Relaxed structures from a DFT study of Si(OEt)4 adsorbed on α-cristobalite SiO2(101) with 4.9 single silanols per nm²

They can include metastable forms and reference structures, such as a clean host or a free molecule. Learned potentials proposed many of the starting structures, and made any amorphous part.

A slab (C8H36O68Si33), relaxed in r2SCAN+rVV10 with the first 40 atoms held:
145
Lattice="12.8567 0 0 -2.0524 12.6918 0 0 0 32" pbc="T T F"
H 7.08 2.814 5
H 3.353 5.987 5
H -0.375 9.16 5
H 8.755 12.333 5
H 1.73 0.184 5.474
H 10.859 3.357 5.474
H 7.132 6.53 5.474
H 3.405 9.703 5.474
O 5.86 1.102 6.332
O 2.133 4.275 6.332
O 11.262 7.448 6.332
O 7.535 10.621 6.332
Si 6.589 2.542 6.355
Si 2.862 5.715 6.355
Si -0.866 8.888 6.355
Si 8.264 12.061 6.355
Si 2.254 0.294 6.843
O 9.267 0.518 6.773
Si 11.383 3.467 6.843
O 5.539 3.691 6.773
Si 7.656 6.64 6.843
O 1.812 6.864 6.773
Si 3.929 9.813 6.843
O 10.941 10.037 6.773
O 0 2.816 6.898
O 9.129 5.989 6.898
O 5.402 9.162 6.898
O 1.675 12.335 6.898
Si 5.232 0.017 7.345
O 2.383 1.84 7.29
Si 1.505 3.19 7.345
O 11.512 5.013 7.29
Si 10.634 6.363 7.345
O 7.785 8.186 7.29
Si 6.907 9.536 7.345
O 4.058 11.358 7.29
O 7.806 2.577 7.414
O 4.078 5.75 7.414
O 0.351 8.923 7.414
O 9.48 12.096 7.414
Si 5.375 4.888 7.85
Si 1.65 8.067 7.85
Si 10.777 11.239 7.848
Si 9.107 1.718 7.851
O 10.408 2.677 7.863
O 6.679 5.844 7.866
O 2.955 9.019 7.866
O -0.773 12.19 7.865
O 5.283 0.653 8.824
O 1.552 3.834 8.822
O 10.652 6.986 8.837
O 6.905 10.176 8.829
O 8.94 1.135 9.347
O 5.16 4.281 9.331
O 10.56 10.669 9.343
O 1.444 7.508 9.351
O 0.152 2.111 10.208
O 1.832 11.643 10.236
Si 4.654 0.377 10.278
Si 0.903 3.543 10.262
O 9.216 5.333 10.285
Si 10.012 6.741 10.297
O 5.557 8.486 10.295
Si 6.305 9.925 10.306
O 3.605 1.562 10.615
O -0.141 4.72 10.621
O 9.019 7.955 10.666
O 5.274 11.104 10.701
Si 9.445 1.347 10.872
Si 5.68 4.467 10.852
Si 1.965 7.671 10.874
Si -1.741 10.844 10.851
O 7.147 3.825 11.034
O 3.435 7.03 11.036
O -0.271 10.194 10.979
O 10.922 0.731 11.097
O 9.564 2.914 11.243
O 5.809 6.028 11.224
O 2.077 9.22 11.331
Si 1.25 10.613 11.339
O -1.604 12.401 11.267
O 5.806 0.407 11.403
Si 12.468 1.088 11.35
O 2.062 3.563 11.394
Si 8.666 4.253 11.366
O 11.195 6.721 11.408
Si 4.979 7.409 11.354
O 7.512 9.96 11.377
O 8.412 0.576 11.835
Si 3.38 2.691 11.75
O 4.644 3.697 11.837
Si -0.34 5.858 11.755
O 0.928 6.861 11.822
Si 8.818 9.107 11.793
Si 5.089 12.271 11.821
O 10.12 10.065 11.854
O -0.175 1.797 12.808
O 5.19 8.026 12.837
O 1.396 11.372 12.768
O 8.721 4.87 12.865
H 0.734 1.778 13.139
O 3.042 1.972 13.176
H -0.477 4.2 13.241
O -0.576 5.159 13.207
H 9.571 5.173 13.199
H 3.382 1.074 13.284
O 8.635 8.48 13.277
O 4.958 11.698 13.322
H 2.503 5.614 13.43
H 7.776 8.08 13.45
H -0.356 8.569 13.355
H 4.461 7.816 13.456
H 1.295 10.78 13.544
H 4.211 11.14 13.576
O 2.979 7.415 14.264
H 4.798 5.469 14.435
C 2.712 6.002 14.428
C -0.206 8.771 14.418
H -1.24 10.652 14.414
O 1.092 9.396 14.566
H 10.6 9.26 14.782
H -0.21 7.811 14.947
C -1.271 9.698 14.945
H 5.569 9.675 14.882
C 3.906 5.317 15.046
H 1.815 5.876 15.038
H 3.723 4.242 15.104
Si 2.427 8.663 15.148
O 3.53 9.853 15.061
C 4.83 9.705 15.683
H -1.133 9.888 16.011
H 4.094 5.696 16.052
H 5.038 11.805 16.05
H 4.869 8.753 16.226
O 2.18 8.071 16.638
C 5.078 10.87 16.608
H 6.068 10.781 17.06
H 1.654 9.918 17.448
H 4.334 10.901 17.407
C 1.604 8.851 17.694
H 0.547 8.58 17.78
H 3.389 8.847 18.896
C 2.338 8.564 18.982
H 2.286 7.501 19.221
H 1.895 9.127 19.805

A slab (C8H36O68Si33), relaxed in r2SCAN+rVV10 with the first 40 atoms held:
145
Lattice="12.8567 0 0 -2.0524 12.6918 0 0 0 32" pbc="T T F"
H 7.08 2.814 5
H 3.353 5.987 5
H -0.375 9.16 5
H 8.755 12.333 5
H 1.73 0.184 5.474
H 10.859 3.357 5.474
H 7.132 6.53 5.474
H 3.405 9.703 5.474
O 5.86 1.102 6.332
O 2.133 4.275 6.332
O 11.262 7.448 6.332
O 7.535 10.621 6.332
Si 6.589 2.542 6.355
Si 2.862 5.715 6.355
Si -0.866 8.888 6.355
Si 8.264 12.061 6.355
Si 2.254 0.294 6.843
O 9.267 0.518 6.773
Si 11.383 3.467 6.843
O 5.539 3.691 6.773
Si 7.656 6.64 6.843
O 1.812 6.864 6.773
Si 3.929 9.813 6.843
O 10.941 10.037 6.773
O 0 2.816 6.898
O 9.129 5.989 6.898
O 5.402 9.162 6.898
O 1.675 12.335 6.898
Si 5.232 0.017 7.345
O 2.383 1.84 7.29
Si 1.505 3.19 7.345
O 11.512 5.013 7.29
Si 10.634 6.363 7.345
O 7.785 8.186 7.29
Si 6.907 9.536 7.345
O 4.058 11.358 7.29
O 7.806 2.577 7.414
O 4.078 5.75 7.414
O 0.351 8.923 7.414
O 9.48 12.096 7.414
Si 9.108 1.72 7.848
Si 10.777 11.239 7.848
O 10.408 2.678 7.862
Si 5.375 4.89 7.852
O 6.679 5.844 7.865
Si 1.649 8.066 7.851
O 2.955 9.016 7.867
O -0.773 12.189 7.865
O 5.289 0.644 8.827
O 1.559 3.839 8.819
O 10.656 6.991 8.835
O 6.898 10.156 8.837
O 8.944 1.135 9.341
O 5.162 4.299 9.34
O 10.556 10.672 9.344
O 1.431 7.511 9.353
O 0.158 2.108 10.192
O 1.848 11.616 10.238
Si 4.659 0.355 10.278
Si 0.912 3.538 10.257
O 9.212 5.343 10.273
Si 10.018 6.744 10.296
O 5.564 8.473 10.346
Si 6.307 9.914 10.321
O 3.593 1.527 10.606
O -0.133 4.712 10.617
O 9.033 7.961 10.675
O 5.281 11.101 10.706
Si -1.74 10.848 10.85
Si 9.453 1.357 10.862
Si 5.678 4.46 10.867
Si 1.951 7.663 10.877
O 7.154 3.836 11.035
O 3.423 7.025 11.03
O -0.272 10.192 10.97
O 10.928 0.738 11.091
O 9.576 2.926 11.227
Si 12.475 1.092 11.34
O 5.777 6.013 11.288
Si 1.247 10.601 11.344
O -1.597 12.405 11.264
O 5.808 0.397 11.407
O 2.074 3.546 11.384
Si 8.674 4.261 11.358
O 11.199 6.704 11.407
Si 4.956 7.402 11.396
O 2.067 9.205 11.352
O 7.52 9.963 11.385
Si 3.38 2.657 11.741
O 8.415 0.595 11.822
O 4.66 3.64 11.827
Si -0.337 5.842 11.757
O 0.931 6.844 11.835
Si 8.827 9.112 11.801
Si 5.103 12.276 11.819
O 10.122 10.077 11.861
O -0.163 1.81 12.794
O 1.383 11.367 12.771
O 8.744 4.878 12.858
O 5.132 8.04 12.873
H 0.749 1.785 13.121
H 3.263 5.528 13.142
O 3.028 1.929 13.16
H -0.483 4.161 13.211
O -0.572 5.123 13.201
H 9.6 5.169 13.187
H 3.35 1.022 13.253
O 8.643 8.485 13.286
O 5.017 11.722 13.325
H -0.86 8.667 13.372
H 7.794 8.063 13.455
H 4.465 7.852 13.558
H 1.334 10.786 13.56
H 4.316 11.127 13.623
C 3.166 5.336 14.209
H 2.647 4.383 14.331
H 1.415 6.565 14.383
C -0.941 8.459 14.44
H 4.163 5.24 14.643
H -0.577 7.448 14.63
H 10.856 8.497 14.698
H 6.278 9.707 14.722
O 3.124 7.674 14.786
O 1.192 9.58 14.783
C 2.381 6.433 14.875
H -0.609 10.478 15.107
C -0.177 9.483 15.24
O 3.669 10.192 15.181
Si 2.559 9.047 15.478
C 5.964 9.584 15.758
H 2.204 6.207 15.932
H 5.716 8.533 15.927
H 5.042 11.525 15.865
C 4.786 10.482 16.052
H -0.173 9.251 16.308
H 6.8 9.848 16.408
O 2.251 8.805 17.052
H 4.452 10.391 17.09
H 3.655 7.308 17.382
C 3.012 7.991 17.948
H 1.432 6.562 18.269
H 3.661 8.645 18.538
C 2.074 7.225 18.851
H 1.44 7.913 19.411
H 2.642 6.621 19.56

A slab (C8H36O68Si33), relaxed in r2SCAN+rVV10 with the first 40 atoms held:
145
Lattice="12.8567 0 0 -2.0524 12.6918 0 0 0 32" pbc="T T F"
H 7.08 2.814 5
H 3.353 5.987 5
H -0.375 9.16 5
H 8.755 12.333 5
H 1.73 0.184 5.474
H 10.859 3.357 5.474
H 7.132 6.53 5.474
H 3.405 9.703 5.474
O 5.86 1.102 6.332
O 2.133 4.275 6.332
O 11.262 7.448 6.332
O 7.535 10.621 6.332
Si 6.589 2.542 6.355
Si 2.862 5.715 6.355
Si -0.866 8.888 6.355
Si 8.264 12.061 6.355
Si 2.254 0.294 6.843
O 9.267 0.518 6.773
Si 11.383 3.467 6.843
O 5.539 3.691 6.773
Si 7.656 6.64 6.843
O 1.812 6.864 6.773
Si 3.929 9.813 6.843
O 10.941 10.037 6.773
O 0 2.816 6.898
O 9.129 5.989 6.898
O 5.402 9.162 6.898
O 1.675 12.335 6.898
Si 5.232 0.017 7.345
O 2.383 1.84 7.29
Si 1.505 3.19 7.345
O 11.512 5.013 7.29
Si 10.634 6.363 7.345
O 7.785 8.186 7.29
Si 6.907 9.536 7.345
O 4.058 11.358 7.29
O 7.806 2.577 7.414
O 4.078 5.75 7.414
O 0.351 8.923 7.414
O 9.48 12.096 7.414
Si 9.108 1.72 7.848
Si 10.776 11.239 7.848
O 10.408 2.678 7.862
Si 5.375 4.89 7.854
O 6.68 5.844 7.865
Si 1.648 8.067 7.852
O 2.956 9.015 7.867
O -0.772 12.188 7.866
O 5.297 0.637 8.832
O 1.562 3.836 8.82
O 10.653 6.989 8.836
O 6.909 10.159 8.833
O 8.941 1.133 9.339
O 5.16 4.314 9.349
O 10.543 10.674 9.342
O 1.423 7.524 9.359
O 0.159 2.099 10.187
O 1.854 11.603 10.233
Si 4.669 0.34 10.282
Si 0.915 3.529 10.256
O 9.212 5.34 10.279
Si 10.02 6.74 10.299
O 5.587 8.455 10.332
Si 6.314 9.903 10.31
O 3.603 1.512 10.61
O -0.13 4.702 10.617
O 9.038 7.958 10.685
O 5.274 11.081 10.684
Si -1.749 10.845 10.847
Si 9.447 1.353 10.861
Si 5.67 4.465 10.879
Si 1.944 7.67 10.883
O -0.282 10.186 10.949
O 7.147 3.844 11.04
O 3.422 7.043 11.016
O 10.923 0.736 11.088
O 9.564 2.92 11.231
Si 12.47 1.088 11.337
O 5.758 6.013 11.326
Si 1.23 10.604 11.341
O -1.604 12.4 11.267
O 5.811 0.365 11.421
O 2.075 3.529 11.384
Si 8.67 4.26 11.365
O 11.204 6.696 11.406
Si 4.951 7.413 11.397
O 2.049 9.208 11.379
O 7.522 9.968 11.377
Si 3.383 2.642 11.744
O 8.408 0.584 11.815
O 4.656 3.631 11.833
Si -0.333 5.831 11.757
O 0.936 6.832 11.838
Si 8.822 9.112 11.806
Si 5.114 12.244 11.809
O 10.123 10.071 11.865
O -0.171 1.812 12.79
O 1.325 11.398 12.757
O 8.74 4.87 12.866
O 5.105 8.092 12.861
H 0.74 1.79 13.118
H 3.223 5.566 13.096
H 3.294 0.969 13.201
O 3.038 1.901 13.16
H -0.492 4.145 13.204
O -0.566 5.108 13.2
H 9.589 5.184 13.191
O 8.612 8.492 13.288
O 5.061 11.657 13.305
H -0.958 8.518 13.36
H 4.405 7.939 13.522
H 7.716 8.203 13.49
H 1.172 10.837 13.549
H 4.535 10.886 13.552
C 3.246 5.43 14.177
H 2.861 4.431 14.395
C -1.04 8.33 14.432
H 4.282 5.477 14.519
H 1.377 6.443 14.457
O 2.956 7.78 14.637
H -0.577 7.369 14.659
H 10.754 8.266 14.67
O 0.962 9.674 14.782
C 2.391 6.463 14.86
H -0.925 10.392 15.034
H 3.148 12.244 14.962
O 3.494 10.225 15.142
C -0.402 9.45 15.211
Si 2.355 9.095 15.395
C 3.344 11.526 15.761
H 5.454 11.888 15.823
H 2.341 6.286 15.938
H -0.398 9.253 16.285
H 2.48 11.513 16.435
C 4.606 11.881 16.506
H 6.56 0.184 16.946
O 2.048 8.783 16.959
H 3.773 7.668 17.3
H 4.799 11.166 17.308
C 3.037 8.262 17.855
H 3.57 9.104 18.308
H 1.839 6.58 18.464
C 2.359 7.428 18.913
H 1.629 8.027 19.459
H 3.095 7.046 19.623

A slab (C8H36O68Si33), relaxed in r2SCAN+rVV10 with the first 40 atoms held:
145
Lattice="12.8567 0 0 -2.0524 12.6918 0 0 0 32" pbc="T T F"
H 7.08 2.814 5
H 3.353 5.987 5
H -0.375 9.16 5
H 8.755 12.333 5
H 1.73 0.184 5.474
H 10.859 3.357 5.474
H 7.132 6.53 5.474
H 3.405 9.703 5.474
O 5.86 1.102 6.332
O 2.133 4.275 6.332
O 11.262 7.448 6.332
O 7.535 10.621 6.332
Si 6.589 2.542 6.355
Si 2.862 5.715 6.355
Si -0.866 8.888 6.355
Si 8.264 12.061 6.355
Si 2.254 0.294 6.843
O 9.267 0.518 6.773
Si 11.383 3.467 6.843
O 5.539 3.691 6.773
Si 7.656 6.64 6.843
O 1.812 6.864 6.773
Si 3.929 9.813 6.843
O 10.941 10.037 6.773
O 0 2.816 6.898
O 9.129 5.989 6.898
O 5.402 9.162 6.898
O 1.675 12.335 6.898
Si 5.232 0.017 7.345
O 2.383 1.84 7.29
Si 1.505 3.19 7.345
O 11.512 5.013 7.29
Si 10.634 6.363 7.345
O 7.785 8.186 7.29
Si 6.907 9.536 7.345
O 4.058 11.358 7.29
O 7.806 2.577 7.414
O 4.078 5.75 7.414
O 0.351 8.923 7.414
O 9.48 12.096 7.414
Si 9.101 1.718 7.851
O 10.408 2.669 7.866
Si 5.379 4.893 7.851
O 6.681 5.849 7.863
Si 1.65 8.064 7.856
O 2.953 9.018 7.864
Si 10.78 11.242 7.859
O -0.771 12.191 7.863
O 5.251 0.652 8.825
O 1.541 3.797 8.838
O 10.665 6.995 8.827
O 6.931 10.178 8.822
O 8.858 1.148 9.343
O 5.197 4.328 9.351
O 1.452 7.5 9.359
O 10.583 10.724 9.38
O 0.064 2.127 10.241
O 9.226 5.293 10.224
O 5.444 8.501 10.2
Si 6.244 9.909 10.249
O 1.741 11.669 10.235
Si 4.573 0.4 10.261
Si 0.872 3.533 10.28
Si 9.998 6.718 10.264
O 3.558 1.607 10.595
O -0.142 4.755 10.587
O 8.965 7.913 10.599
O 5.231 11.115 10.595
Si 9.35 1.324 10.874
Si 5.66 4.544 10.888
Si 1.907 7.696 10.903
Si 11.027 10.902 10.931
O 10.816 0.683 11.051
O 7.131 3.936 11.145
O 3.387 7.103 11.147
O -0.352 10.305 11.165
O 9.484 2.88 11.289
O 5.773 6.11 11.271
O 2.002 9.259 11.3
O 5.734 0.411 11.386
Si 12.329 1.144 11.393
O 2.015 3.537 11.423
Si 8.684 4.28 11.376
O 11.151 6.731 11.397
Si 4.934 7.484 11.363
O 7.4 9.89 11.38
Si 1.201 10.658 11.39
O -1.751 12.445 11.414
Si -0.382 5.861 11.746
Si 8.726 9.037 11.739
Si 4.99 12.231 11.744
O 8.315 0.535 11.84
Si 3.373 2.717 11.769
O 4.599 3.769 11.82
O 0.869 6.883 11.842
O 9.983 10.049 11.829
O 12.448 2.024 12.743
O 8.925 4.988 12.828
O 5.167 8.209 12.809
O 1.425 11.371 12.839
O -0.703 5.091 13.146
H 3.059 1.063 13.241
O 3.28 2.001 13.216
H -0.48 4.147 13.153
H 9.831 4.942 13.164
H 6.069 8.156 13.155
O 8.398 8.309 13.16
H 4.924 10.571 13.247
H 2.338 11.417 13.155
O 4.652 11.493 13.157
H 8.704 7.399 13.264
H 7.426 11.352 13.395
H 12.413 1.732 13.682
H 11.187 9.783 14.101
H 9.039 11.212 14.095
H 10.216 0.881 14.209
C 7.993 11.422 14.322
H 1.389 2.704 14.588
H -0.066 10.203 14.714
C 9.888 0.109 14.916
C -1.047 9.821 14.996
H 7.63 10.66 15.014
H 8.843 0.315 15.155
O 12.554 1.85 15.384
H -0.932 8.804 15.378
O -1.762 12.044 15.544
C 0.95 2.56 15.575
H 0.007 4.49 15.693
C -1.676 10.704 16.047
O 10.623 0.229 16.14
H 1.638 1.933 16.15
Si 12.218 0.489 16.239
C 0.702 3.877 16.267
H 10.177 10.342 16.302
H 1.643 4.424 16.359
H -1.079 10.713 16.964
H 0.293 3.721 17.265
O 12.592 0.606 17.809
H 10.757 2.59 18.108
H 10.784 0.158 18.709
C 11.659 0.791 18.879
C 11.243 2.238 19.02
H 12.107 2.871 19.224
H 12.162 0.443 19.784
H 10.537 2.345 19.846

The free adsorbate (C8H20O4Si), relaxed in r2SCAN+rVV10:
33
C8H20O4Si
Si -0.143 0.16 -0.447
C 0.064 0.261 3.007
C -0.992 -0.283 2.068
O -0.41 -0.781 0.862
H 0.571 1.117 2.56
H 0.806 -0.508 3.231
H -0.393 0.583 3.945
H -1.731 0.492 1.832
H -1.523 -1.12 2.529
C 3.085 2.247 0.419
C 2.338 0.983 0.065
O 0.974 1.31 -0.197
H 4.136 2.025 0.613
H 3.024 2.964 -0.399
H 2.657 2.708 1.311
H 2.772 0.509 -0.822
H 2.396 0.26 0.89
C 1.608 -2.82 -1.012
C 0.314 -2.28 -1.581
O 0.33 -0.855 -1.62
H 2.459 -2.462 -1.593
H 1.729 -2.5 0.024
H 1.608 -3.912 -1.037
H 0.174 -2.619 -2.61
H -0.537 -2.63 -0.988
C -3.723 1.395 -1.542
C -2.673 0.353 -1.242
O -1.471 1.008 -0.841
H -3.384 2.055 -2.341
H -4.654 0.918 -1.854
H -3.922 2.002 -0.658
H -3.015 -0.318 -0.443
H -2.475 -0.261 -2.129
